Relaxed structures from a DFT study of N on O's site in a stack of monoclinic ZrO2(010) between TiN(001) electrodes

They can include metastable forms and reference structures, such as a clean host or a free molecule. Learned potentials proposed many of the starting structures, and made any amorphous part.

A periodic cell (N61O111Ti60Zr56, net moment 0.7 μB), relaxed in r2SCAN:
288
Lattice="10.6607 0 0 3.6445 10.1684 0 0.1102 0.0105 29.9772" pbc="T T T"
Ti 9.584 1.496 0.028
Ti 5.519 2.397 0.036
Ti 1.331 3.232 0.009
Ti 10.216 5.739 0.029
N 8.175 6.126 0.007
Ti 4.427 9.017 0.038
Ti 3.107 0.629 0.082
N 7.55 1.917 0.08
Ti 7.855 4.014 0.11
N 5.818 4.438 0.061
Ti 3.745 4.867 0.052
N 12.305 5.27 0.058
Ti 6.131 6.532 0.06
Ti 12.61 7.291 0.085
N 10.568 7.806 0.075
Ti 8.498 8.181 0.084
N 6.426 8.675 0.075
Ti 10.836 9.982 0.11
Ti 5.169 0.204 2.122
N 3.091 0.632 2.109
Ti 1.02 1.038 2.086
N 9.619 1.469 2.107
N 5.475 2.324 2.127
Ti 3.398 2.764 2.11
N 1.342 3.156 2.094
Ti 9.946 3.57 2.088
N 7.873 4.014 2.119
N 3.722 4.86 2.12
Ti 12.305 5.276 2.144
N 10.242 5.7 2.117
N 6.109 6.552 2.124
Ti 4.044 6.967 2.134
N 12.633 7.393 2.132
N 8.495 8.251 2.14
N 4.354 9.092 2.101
Ti 12.939 9.528 2.079
Ti 7.553 1.899 2.164
Ti 5.792 4.428 2.165
Ti 8.175 6.139 2.158
Ti 10.573 7.809 2.152
Ti 6.418 8.678 2.151
N 10.878 9.942 2.158
N 5.157 0.204 4.236
Ti 3.082 0.633 4.205
N 1.021 1.05 4.221
Ti 9.622 1.464 4.245
Ti 5.47 2.318 4.245
N 3.404 2.741 4.222
Ti 1.33 3.158 4.225
N 9.927 3.586 4.223
Ti 7.862 4.004 4.237
Ti 3.723 4.851 4.226
N 12.309 5.282 4.239
Ti 10.239 5.701 4.246
N 8.173 6.127 4.242
Ti 6.109 6.551 4.226
N 4.038 6.98 4.22
Ti 12.623 7.418 4.235
Ti 8.493 8.253 4.248
N 6.42 8.675 4.237
Ti 4.343 9.118 4.231
N 12.945 9.526 4.237
N 7.545 1.895 4.262
N 5.79 4.433 4.254
N 10.557 7.827 4.253
Ti 10.886 9.943 4.255
Ti 5.144 0.228 6.337
Ti 3.409 2.73 6.329
N 1.329 3.173 6.342
N 3.716 4.862 6.305
Ti 12.301 5.29 6.345
N 10.231 5.708 6.344
Ti 8.162 6.103 6.325
N 6.103 6.552 6.341
Ti 4.032 6.984 6.298
N 12.623 7.416 6.338
N 8.479 8.249 6.343
Ti 6.421 8.669 6.324
N 4.354 9.115 6.333
N 3.084 0.624 6.356
Ti 1.028 1.081 6.351
N 9.615 1.476 6.375
Ti 7.538 1.886 6.365
N 5.472 2.32 6.382
Ti 9.909 3.587 6.352
N 7.851 3.998 6.381
Ti 5.792 4.428 6.353
Ti 10.547 7.843 6.364
Ti 12.956 9.534 6.383
N 10.871 9.951 6.358
Ti 3.7 4.88 8.308
N 5.151 0.205 8.429
Ti 9.635 1.515 8.45
N 3.392 2.742 8.435
Ti 1.352 3.197 8.414
Ti 10.188 5.666 8.4
N 8.159 6.101 8.386
N 4.027 7.004 8.369
Ti 12.682 7.429 8.375
Ti 8.409 8.263 8.383
Ti 4.412 9.042 8.386
Ti 10.821 9.989 8.403
Ti 3.114 0.67 8.497
N 1.027 1.11 8.505
Ti 5.424 2.309 8.473
N 9.915 3.598 8.469
Ti 7.854 3.992 8.521
N 12.341 5.326 8.504
Ti 6.094 6.519 8.459
N 10.53 7.833 8.5
N 6.417 8.647 8.488
N 12.983 9.524 8.546
N 7.525 1.86 8.557
N 5.742 4.438 8.551
O 6.045 6.503 10.412
O 4.459 9.168 10.414
O 2.99 0.448 10.453
O 11.828 3.397 10.496
O 7.907 3.72 10.544
O 10.314 5.732 10.468
O 8.372 8.193 10.486
O 11.053 9.852 10.479
O 9.658 1.437 10.646
O 12.533 7.496 10.59
O 5.532 2.529 10.676
Zr 10.296 7.848 10.699
Zr 12.582 5.393 10.786
Zr 5.269 4.619 10.853
Zr 13.208 9.473 10.915
Zr 6.417 8.503 11.042
Zr 1.419 1.432 11.204
Zr 7.269 1.674 11.184
Zr 9.745 3.895 11.434
N 3.429 5.008 12.181
O 0.695 0.161 12.674
O 6.179 0.621 12.737
O 2.835 2.159 12.664
O 10.949 2.695 12.712
O 6 4.914 12.748
O 11.415 5.176 12.687
O 5.399 7.641 12.69
O 10.551 7.773 12.713
O 8.754 5.019 12.846
O 7.115 9.515 12.785
O 12.43 9.861 12.779
O 8.211 2.475 12.892
Zr 4.418 1.133 13.557
Zr 2.005 3.848 13.625
Zr 4.477 6.073 13.671
Zr 9.939 1.246 13.805
Zr 9.905 6.208 13.963
Zr 7.203 4.023 14.053
Zr 5.6 9.106 14.148
Zr 10.882 9.322 14.109
O 4.944 2.88 14.502
O 3.991 7.887 14.802
O 9.345 7.991 14.884
O 2.997 5.212 14.967
O 10.138 2.702 15.148
O 3.396 0.276 15.196
O 0.699 0.266 15.278
O 8.681 0.276 15.292
O 5.62 5.246 15.264
O 8.271 5.358 15.294
O 6.027 0.311 15.359
O 2.308 2.824 15.446
O 10.907 5.219 15.373
O 11.948 7.905 15.483
O 6.634 7.941 15.586
O 7.459 2.915 15.753
Zr 4.108 3.832 16.134
Zr 13.652 8.981 16.22
Zr 8.326 9.055 16.293
Zr 9.346 3.879 16.444
Zr 2.067 1.214 16.699
Zr 7.393 1.158 16.817
Zr 6.689 6.225 16.759
Zr 11.983 6.25 16.786
O 3.89 2.191 17.37
O 3.036 7.303 17.412
O 8.351 7.35 17.488
O 9.079 2.214 17.641
O 2.536 4.83 17.836
O 5.202 4.818 17.774
O 4.288 9.902 17.792
O 10.527 4.868 17.892
O 9.61 9.917 17.868
O 12.288 9.899 17.937
O 6.933 9.963 17.881
O 7.862 4.865 17.955
O 1.142 2.247 18.182
O 5.684 7.273 18.239
O 11.012 7.319 18.247
O 6.465 2.218 18.303
Zr 10.101 1.086 18.944
Zr 4.742 1.15 18.934
Zr 3.949 6.174 18.858
Zr 9.269 6.247 18.947
Zr 11.89 3.958 19.345
Zr 5.692 9.028 19.311
Zr 6.54 3.963 19.363
Zr 11.007 9.069 19.394
O 4.765 2.903 20.035
O 3.942 7.928 20.03
O 10.172 2.843 20.094
O 9.286 7.958 20.131
O 2.637 5.356 20.406
O 0.852 0.225 20.455
O 3.495 0.246 20.473
O 8.82 0.243 20.537
O 6.15 0.271 20.523
O 5.31 5.349 20.493
O 10.644 5.338 20.482
O 7.984 5.359 20.464
O 2.157 2.858 20.808
O 7.424 2.883 20.884
O 6.627 7.977 20.864
O 11.904 7.961 20.89
Zr 9.206 3.906 21.491
Zr 3.857 3.962 21.496
Zr 13.7 8.948 21.477
Zr 8.344 9.018 21.553
Zr 2.098 1.126 21.956
Zr 6.591 6.238 21.973
Zr 11.879 6.207 21.979
Zr 7.391 1.201 22.07
O 9.111 2.243 22.708
O 3.802 2.282 22.665
O 2.869 7.327 22.716
O 8.277 7.343 22.831
O 10.481 4.765 22.973
O 4.217 9.906 22.959
O 9.523 10.047 23.015
O 2.471 4.797 23.089
O 5.141 4.82 23.061
O 7.768 4.829 23.111
O 1.039 2.242 23.306
O 5.471 7.326 23.301
O 6.88 10.081 23.35
O 10.89 7.249 23.493
O 12.12 10.089 23.52
O 6.456 2.314 23.579
Zr 10.147 1.157 24.121
Zr 9.249 5.951 24.12
Zr 3.833 6.185 24.139
Zr 4.737 1.375 24.22
Zr 5.535 8.925 24.536
Zr 10.601 9.003 24.529
Zr 12.016 3.798 24.609
Zr 6.366 4.189 24.69
O 10.247 2.6 25.539
O 4.017 7.781 25.483
O 5.624 0.055 25.626
O 0.856 0.257 25.553
O 2.616 2.582 25.589
O 5.093 2.868 25.609
O 10.627 4.979 25.585
O 5.172 5.524 25.63
O 2.375 5.649 25.597
O 7.936 5.206 25.695
O 9.628 7.382 25.665
O 6.903 8.248 25.783
O 11.941 8.677 25.992
Zr 11.501 6.642 26.536
Zr 7.828 6.976 26.919
Zr 3.742 3.017 27.313
Zr 4.298 6.769 27.279
Zr 10.114 3.66 27.391
Zr 1.261 0.911 27.457
Zr 5.385 0.198 27.711
O 3.282 0.862 27.767
Zr 12.857 9.469 27.779
O 9.873 1.359 27.857
O 1.42 3.043 27.878
O 10.323 5.681 27.932
O 12.912 7.316 27.936
O 4.349 9.093 27.92
O 5.503 2.242 28.022
O 3.822 4.895 27.962
O 6.171 6.618 27.991
O 8.651 8.374 28.05
O 10.98 10.097 28.037
N 10.026 3.598 29.837
N 1.157 1.019 29.884
N 3.519 2.781 29.922
N 4.164 6.972 29.939
N 13.033 9.507 29.927
N 5.265 0.218 29.97

A periodic cell (N61O111Ti60Zr56, net moment 1.6 μB), relaxed in r2SCAN:
288
Lattice="10.6607 0 0 3.6445 10.1684 0 0.1102 0.0105 29.9772" pbc="T T T"
Ti 9.562 1.496 0.014
Ti 5.521 2.393 0.029
N 5.811 4.431 0.05
Ti 3.738 4.862 0.046
N 12.294 5.264 0.039
Ti 10.211 5.733 0.018
Ti 4.423 8.99 0.034
Ti 3.113 0.622 0.07
N 7.54 1.913 0.063
Ti 7.845 4.014 0.092
Ti 6.127 6.521 0.051
Ti 12.596 7.283 0.076
N 10.564 7.8 0.061
Ti 8.49 8.174 0.079
N 6.422 8.664 0.058
Ti 10.827 9.97 0.096
Ti 5.16 0.194 2.104
N 3.083 0.625 2.093
Ti 1.01 1.034 2.054
N 9.608 1.463 2.087
Ti 7.546 1.893 2.149
N 5.466 2.319 2.111
Ti 3.387 2.759 2.098
N 1.333 3.15 2.075
Ti 9.939 3.563 2.058
N 7.866 4.008 2.104
Ti 5.783 4.424 2.149
N 3.712 4.853 2.107
Ti 12.295 5.265 2.132
N 10.233 5.692 2.103
Ti 8.169 6.133 2.14
N 6.102 6.544 2.113
Ti 4.035 6.957 2.127
N 12.625 7.385 2.121
Ti 10.567 7.803 2.139
N 8.488 8.244 2.127
Ti 6.411 8.669 2.133
N 4.345 9.083 2.089
Ti 12.93 9.521 2.06
N 10.87 9.935 2.142
N 5.146 0.2 4.21
Ti 3.069 0.63 4.186
N 1.009 1.043 4.187
Ti 9.611 1.459 4.211
N 7.534 1.889 4.235
Ti 5.459 2.318 4.226
N 3.393 2.739 4.205
Ti 1.317 3.155 4.222
N 9.919 3.578 4.205
Ti 7.858 4 4.228
N 5.78 4.428 4.236
Ti 3.712 4.841 4.201
N 12.301 5.272 4.235
Ti 10.233 5.69 4.235
N 8.165 6.122 4.221
Ti 6.1 6.541 4.22
N 4.029 6.968 4.209
Ti 12.614 7.405 4.23
N 10.55 7.818 4.238
Ti 8.485 8.246 4.223
N 6.41 8.671 4.213
Ti 4.329 9.109 4.207
N 12.934 9.516 4.218
Ti 10.881 9.933 4.236
Ti 5.134 0.221 6.302
N 3.068 0.626 6.319
Ti 1.003 1.067 6.314
N 9.599 1.469 6.345
Ti 7.525 1.872 6.324
Ti 3.388 2.732 6.306
N 1.319 3.168 6.331
Ti 9.909 3.582 6.349
N 7.84 3.995 6.333
Ti 5.761 4.431 6.344
N 3.704 4.854 6.333
Ti 12.317 5.278 6.345
N 10.232 5.697 6.332
Ti 8.16 6.11 6.301
N 6.094 6.552 6.312
Ti 4.02 6.969 6.282
N 12.615 7.401 6.333
N 8.47 8.248 6.316
Ti 6.406 8.673 6.297
N 4.34 9.102 6.308
N 10.859 9.94 6.329
N 5.456 2.314 6.356
Ti 10.54 7.826 6.351
Ti 12.94 9.52 6.368
N 4.026 6.988 8.343
N 5.132 0.203 8.395
Ti 3.075 0.65 8.439
N 0.994 1.079 8.416
Ti 9.606 1.512 8.423
Ti 5.409 2.262 8.448
N 3.377 2.727 8.397
Ti 1.327 3.149 8.397
Ti 7.85 3.962 8.396
Ti 10.156 5.665 8.377
N 8.164 6.107 8.355
Ti 6.096 6.58 8.385
Ti 12.694 7.398 8.374
Ti 8.399 8.289 8.352
Ti 4.405 9.08 8.358
Ti 10.803 9.993 8.366
N 7.508 1.855 8.476
N 9.892 3.587 8.518
N 5.777 4.433 8.48
Ti 3.702 4.862 8.465
N 12.314 5.321 8.541
N 10.515 7.825 8.476
N 6.405 8.672 8.47
N 12.966 9.522 8.54
O 2.927 0.502 10.414
O 6.183 6.579 10.381
O 4.421 9.024 10.397
O 11.805 3.353 10.506
O 7.808 3.717 10.533
N 3.73 4.843 10.496
O 10.26 5.704 10.493
O 8.362 8.276 10.481
O 10.999 9.829 10.452
O 9.452 1.489 10.631
O 5.557 2.414 10.598
O 12.5 7.507 10.587
Zr 10.272 7.842 10.636
Zr 5.711 4.602 10.692
Zr 13.211 9.501 10.799
Zr 12.544 5.412 10.864
Zr 6.391 8.551 10.995
Zr 7.236 1.585 11.209
Zr 9.7 3.811 11.215
Zr 1.728 1.628 11.504
O 0.693 0.242 12.673
O 10.819 2.736 12.681
O 5.488 7.655 12.728
O 10.506 7.773 12.69
O 12.409 9.858 12.741
O 6.137 0.561 12.785
O 5.762 4.802 12.765
O 8.739 4.958 12.791
O 11.554 5.236 12.781
O 7.004 9.754 12.764
O 2.823 2.413 12.978
O 8.109 2.429 12.96
Zr 4.473 1.184 13.705
Zr 9.861 1.219 13.731
Zr 4.443 6.181 13.736
Zr 9.85 6.211 13.863
Zr 7.14 4.014 14.041
Zr 12.044 3.749 14.148
Zr 10.88 9.299 14.086
Zr 5.627 9.147 14.166
O 5.088 2.861 14.657
O 3.98 7.917 14.799
O 2.955 5.121 14.897
O 9.341 7.974 14.874
O 10.348 2.797 15.076
O 0.721 0.282 15.304
O 3.427 0.276 15.263
O 8.705 0.302 15.272
O 5.579 5.303 15.285
O 8.249 5.357 15.259
O 6.047 0.297 15.373
O 10.896 5.237 15.35
O 11.955 7.942 15.514
O 6.638 7.964 15.613
O 2.322 2.812 15.683
O 7.569 2.911 15.721
Zr 4.104 3.854 16.175
Zr 8.364 9.034 16.325
Zr 13.663 9.031 16.251
Zr 9.339 3.9 16.438
Zr 2.11 1.131 16.814
Zr 7.418 1.159 16.822
Zr 6.696 6.233 16.772
Zr 11.988 6.308 16.809
O 3.954 2.166 17.425
O 3.054 7.319 17.409
O 8.383 7.327 17.487
O 9.174 2.194 17.56
O 5.218 4.819 17.792
O 2.546 4.858 17.834
O 4.314 9.892 17.821
O 7.889 4.847 17.94
O 10.539 4.873 17.87
O 6.978 9.919 17.934
O 9.647 9.915 17.878
O 12.313 9.91 17.929
O 1.195 2.218 18.254
O 6.539 2.217 18.317
O 5.706 7.271 18.259
O 11.035 7.326 18.267
Zr 3.965 6.182 18.881
Zr 4.788 1.146 18.973
Zr 10.126 1.097 18.974
Zr 9.288 6.238 18.973
Zr 6.562 3.97 19.386
Zr 11.914 3.963 19.358
Zr 5.716 9.01 19.369
Zr 11.031 9.082 19.421
O 4.802 2.907 20.048
O 10.165 2.864 20.072
O 3.957 7.931 20.05
O 9.303 7.965 20.134
O 2.655 5.359 20.403
O 0.868 0.229 20.474
O 3.519 0.244 20.499
O 8.844 0.248 20.53
O 6.182 0.272 20.538
O 10.662 5.343 20.48
O 5.323 5.358 20.501
O 7.996 5.36 20.46
O 2.166 2.869 20.823
O 7.44 2.891 20.9
O 6.646 7.972 20.885
O 11.922 7.968 20.895
Zr 9.217 3.905 21.512
Zr 3.874 3.965 21.512
Zr 13.714 8.96 21.509
Zr 8.367 9.018 21.582
Zr 2.122 1.124 21.985
Zr 6.598 6.239 22.006
Zr 11.893 6.214 21.994
Zr 7.405 1.211 22.105
O 3.833 2.273 22.649
O 9.138 2.237 22.709
O 2.88 7.33 22.721
O 8.286 7.343 22.839
O 10.5 4.77 22.971
O 4.243 9.9 22.976
O 9.536 10.055 23.023
O 2.489 4.802 23.08
O 5.159 4.822 23.064
O 7.791 4.83 23.113
O 1.057 2.242 23.308
O 5.49 7.334 23.316
O 6.896 10.085 23.376
O 10.888 7.259 23.477
O 12.141 10.085 23.514
O 6.469 2.323 23.581
Zr 10.182 1.145 24.146
Zr 9.268 5.95 24.136
Zr 3.851 6.19 24.153
Zr 4.739 1.399 24.25
Zr 10.601 9.004 24.542
Zr 12.036 3.803 24.61
Zr 5.574 8.922 24.595
Zr 6.389 4.191 24.712
O 2.731 2.639 25.497
O 10.259 2.619 25.514
O 4.03 7.784 25.488
O 5.619 0.051 25.619
O 0.899 0.278 25.579
O 5.174 2.857 25.644
O 10.645 4.988 25.579
O 5.177 5.514 25.629
O 2.378 5.669 25.586
O 7.966 5.179 25.706
O 9.639 7.383 25.663
O 6.926 8.173 25.8
O 11.954 8.672 25.981
Zr 11.502 6.644 26.544
Zr 7.869 6.921 26.98
Zr 3.754 3.015 27.304
Zr 4.297 6.771 27.293
Zr 10.113 3.65 27.381
Zr 1.259 0.873 27.559
Zr 5.379 0.198 27.715
O 3.294 0.864 27.723
O 9.854 1.356 27.831
O 1.432 3.037 27.828
Zr 12.847 9.467 27.781
O 10.27 5.691 27.908
O 12.904 7.308 27.935
O 4.342 9.049 27.916
O 5.505 2.243 28.026
O 3.817 4.892 27.953
O 6.171 6.596 27.987
O 8.663 8.374 28.043
O 10.976 10.092 28.019
N 10.021 3.593 29.809
N 1.151 1.007 29.853
N 3.51 2.773 29.908
N 4.157 6.96 29.925
N 13.028 9.499 29.918
N 5.26 0.212 29.96
Ti 1.434 3.245 29.963
N 8.276 6.13 29.958

A periodic cell (N60O112Ti60Zr56, net moment 0.7 μB), relaxed in r2SCAN:
288
Lattice="10.6607 0 0 3.6445 10.1684 0 0.1102 0.0105 29.9772" pbc="T T T"
Ti 9.543 1.499 0.011
Ti 5.494 2.391 0.031
N 5.789 4.432 0.047
Ti 3.718 4.862 0.038
N 12.272 5.264 0.03
Ti 10.184 5.733 0.013
Ti 6.105 6.522 0.05
Ti 4.401 8.995 0.032
Ti 3.091 0.618 0.067
N 7.521 1.912 0.065
Ti 7.823 4.008 0.091
Ti 12.575 7.28 0.074
N 10.541 7.801 0.06
Ti 8.47 8.179 0.077
N 6.401 8.667 0.058
Ti 10.807 9.972 0.096
Ti 5.137 0.197 2.106
N 3.059 0.625 2.091
Ti 0.987 1.032 2.057
N 9.585 1.464 2.088
Ti 7.523 1.894 2.15
N 5.443 2.318 2.112
Ti 3.363 2.758 2.092
N 1.308 3.15 2.071
Ti 9.913 3.565 2.058
N 7.841 4.007 2.103
Ti 5.761 4.422 2.147
N 3.688 4.853 2.103
Ti 12.27 5.267 2.123
N 10.21 5.692 2.101
Ti 8.145 6.131 2.139
N 6.078 6.544 2.111
Ti 4.012 6.959 2.119
N 12.601 7.385 2.118
Ti 10.543 7.8 2.136
N 8.464 8.243 2.127
Ti 6.386 8.669 2.133
N 4.322 9.084 2.087
Ti 12.907 9.522 2.06
N 10.846 9.935 2.143
N 5.12 0.198 4.213
Ti 3.042 0.626 4.185
N 0.981 1.043 4.19
Ti 9.582 1.462 4.221
N 7.507 1.889 4.243
Ti 5.435 2.313 4.219
N 3.366 2.735 4.197
Ti 1.287 3.155 4.207
N 9.891 3.579 4.212
Ti 7.832 3.999 4.225
N 5.755 4.426 4.234
Ti 3.684 4.842 4.204
N 12.272 5.273 4.226
Ti 10.205 5.688 4.233
N 8.14 6.119 4.224
Ti 6.074 6.542 4.211
N 4.002 6.971 4.201
Ti 12.585 7.406 4.217
N 10.522 7.818 4.237
Ti 8.461 8.244 4.226
N 6.384 8.667 4.214
Ti 4.301 9.109 4.204
N 12.907 9.518 4.22
Ti 10.854 9.935 4.239
Ti 5.107 0.218 6.306
N 3.038 0.617 6.314
Ti 0.969 1.066 6.316
Ti 7.492 1.881 6.34
Ti 3.36 2.722 6.294
N 1.286 3.164 6.327
Ti 5.752 4.425 6.336
N 3.676 4.851 6.284
Ti 12.264 5.283 6.342
N 10.196 5.698 6.333
Ti 8.135 6.102 6.308
N 6.066 6.547 6.312
Ti 3.986 6.972 6.276
N 12.584 7.404 6.322
N 8.441 8.243 6.32
Ti 6.378 8.663 6.298
N 4.311 9.104 6.307
N 10.829 9.943 6.337
N 9.567 1.472 6.351
N 5.427 2.313 6.357
Ti 9.876 3.581 6.364
N 7.814 3.994 6.356
Ti 10.513 7.828 6.352
Ti 12.91 9.523 6.374
Ti 3.667 4.849 8.288
N 3.992 6.986 8.344
N 5.1 0.201 8.398
Ti 3.045 0.662 8.426
N 0.964 1.079 8.41
Ti 9.585 1.521 8.43
Ti 5.364 2.29 8.447
N 3.344 2.728 8.402
Ti 1.322 3.148 8.404
Ti 10.157 5.653 8.393
N 8.128 6.103 8.369
Ti 6.054 6.545 8.396
Ti 12.66 7.408 8.367
Ti 8.365 8.262 8.356
Ti 4.381 9.041 8.362
Ti 10.757 9.995 8.376
N 7.46 1.862 8.521
Ti 7.785 3.998 8.46
N 5.702 4.44 8.508
N 12.311 5.311 8.515
N 10.491 7.824 8.476
N 6.377 8.651 8.469
N 12.938 9.525 8.534
N 9.865 3.592 8.556
O 2.91 0.474 10.386
O 6.077 6.539 10.386
O 4.393 8.998 10.412
O 11.891 3.363 10.509
O 7.744 3.776 10.536
O 10.329 5.691 10.5
O 8.338 8.226 10.49
O 10.967 9.845 10.459
O 9.422 1.51 10.616
O 5.455 2.503 10.646
O 12.485 7.496 10.556
Zr 10.269 7.835 10.637
Zr 5.394 4.664 10.758
Zr 12.603 5.4 10.789
Zr 13.181 9.513 10.777
Zr 6.381 8.541 10.995
Zr 7.186 1.648 11.157
Zr 9.677 3.789 11.177
Zr 1.776 1.611 11.532
O 3.657 5.458 11.907
O 10.854 2.743 12.643
O 0.72 0.249 12.673
O 10.525 7.796 12.677
O 6.99 9.83 12.733
O 12.448 9.836 12.737
O 6.166 0.6 12.769
O 5.919 4.773 12.768
O 8.831 4.947 12.784
O 11.623 5.277 12.8
O 5.629 7.632 12.766
O 8.162 2.429 12.899
O 2.875 2.456 12.964
Zr 4.509 1.202 13.707
Zr 9.884 1.229 13.704
Zr 4.497 6.109 13.661
Zr 9.932 6.212 13.857
Zr 7.255 4.018 14.018
Zr 1.426 3.762 14.112
Zr 10.916 9.31 14.079
Zr 5.674 9.145 14.17
O 5.119 2.864 14.664
O 4.016 7.91 14.745
O 3.028 5.116 14.851
O 9.39 7.98 14.873
O 10.377 2.806 15.04
O 0.767 0.28 15.301
O 3.472 0.277 15.257
O 8.748 0.303 15.257
O 5.642 5.32 15.254
O 8.327 5.362 15.256
O 6.089 0.306 15.364
O 10.962 5.231 15.359
O 11.995 7.94 15.495
O 6.68 7.974 15.617
O 2.351 2.829 15.677
O 7.626 2.904 15.711
Zr 4.145 3.857 16.159
Zr 13.715 9.014 16.209
Zr 8.409 9.036 16.319
Zr 9.396 3.898 16.433
Zr 2.147 1.14 16.802
Zr 7.465 1.161 16.814
Zr 6.738 6.232 16.756
Zr 12.023 6.317 16.814
O 3.99 2.17 17.414
O 3.099 7.318 17.389
O 8.422 7.328 17.482
O 9.219 2.193 17.552
O 5.257 4.819 17.773
O 2.579 4.864 17.827
O 4.353 9.889 17.809
O 7.926 4.847 17.931
O 10.575 4.878 17.873
O 7.016 9.925 17.927
O 9.684 9.916 17.871
O 12.35 9.91 17.923
O 1.229 2.219 18.247
O 5.746 7.266 18.25
O 6.577 2.217 18.309
O 11.069 7.33 18.265
Zr 4.002 6.179 18.869
Zr 4.82 1.147 18.962
Zr 10.162 1.087 18.962
Zr 9.317 6.238 18.968
Zr 6.595 3.969 19.375
Zr 11.945 3.963 19.352
Zr 5.749 9.011 19.351
Zr 11.065 9.088 19.412
O 4.831 2.908 20.038
O 3.986 7.927 20.035
O 10.195 2.86 20.067
O 9.332 7.966 20.127
O 2.684 5.357 20.396
O 0.9 0.224 20.464
O 3.549 0.244 20.492
O 8.876 0.245 20.525
O 6.212 0.273 20.532
O 10.69 5.34 20.478
O 5.352 5.356 20.489
O 8.026 5.357 20.454
O 2.193 2.866 20.818
O 7.466 2.89 20.895
O 6.673 7.971 20.877
O 11.947 7.968 20.891
Zr 9.245 3.9 21.503
Zr 3.899 3.963 21.502
Zr 13.745 8.952 21.495
Zr 8.393 9.015 21.57
Zr 2.145 1.12 21.978
Zr 6.62 6.237 21.997
Zr 11.914 6.215 21.99
Zr 7.431 1.209 22.098
O 3.852 2.273 22.646
O 9.162 2.233 22.703
O 2.903 7.328 22.714
O 8.309 7.341 22.833
O 10.515 4.769 22.971
O 4.266 9.894 22.966
O 9.556 10.054 23.015
O 2.506 4.801 23.075
O 5.176 4.819 23.056
O 7.805 4.829 23.111
O 1.075 2.239 23.301
O 5.51 7.329 23.308
O 6.918 10.083 23.374
O 10.909 7.253 23.481
O 12.156 10.085 23.518
O 6.49 2.318 23.578
Zr 10.201 1.136 24.136
Zr 9.277 5.947 24.132
Zr 3.868 6.187 24.147
Zr 4.76 1.391 24.238
Zr 10.613 8.999 24.535
Zr 12.047 3.804 24.599
Zr 5.606 8.91 24.591
Zr 6.399 4.183 24.706
O 2.722 2.639 25.506
O 10.268 2.605 25.512
O 4.05 7.783 25.48
O 5.623 0.042 25.614
O 0.925 0.27 25.567
O 5.173 2.85 25.634
O 10.655 4.978 25.578
O 5.183 5.503 25.627
O 2.386 5.676 25.58
O 7.981 5.154 25.708
O 9.647 7.378 25.662
O 6.947 8.134 25.792
O 11.96 8.669 25.98
Zr 11.503 6.64 26.54
Zr 7.886 6.893 26.997
Zr 3.747 3.016 27.299
Zr 4.294 6.771 27.285
Zr 10.095 3.652 27.365
Zr 1.243 0.883 27.537
Zr 5.364 0.196 27.705
O 3.277 0.864 27.724
O 9.837 1.354 27.827
O 1.41 3.039 27.828
Zr 12.833 9.466 27.783
O 3.805 4.894 27.946
O 10.231 5.7 27.894
O 12.896 7.307 27.935
O 4.325 9.058 27.912
O 5.492 2.239 28.024
O 6.166 6.599 27.984
O 8.643 8.379 28.044
O 10.958 10.087 28.02
N 9.998 3.593 29.805
N 1.13 1.009 29.853
N 3.489 2.774 29.903
N 4.139 6.961 29.921
N 13.007 9.501 29.919
N 5.239 0.211 29.958
Ti 1.416 3.246 29.962
N 8.254 6.132 29.954
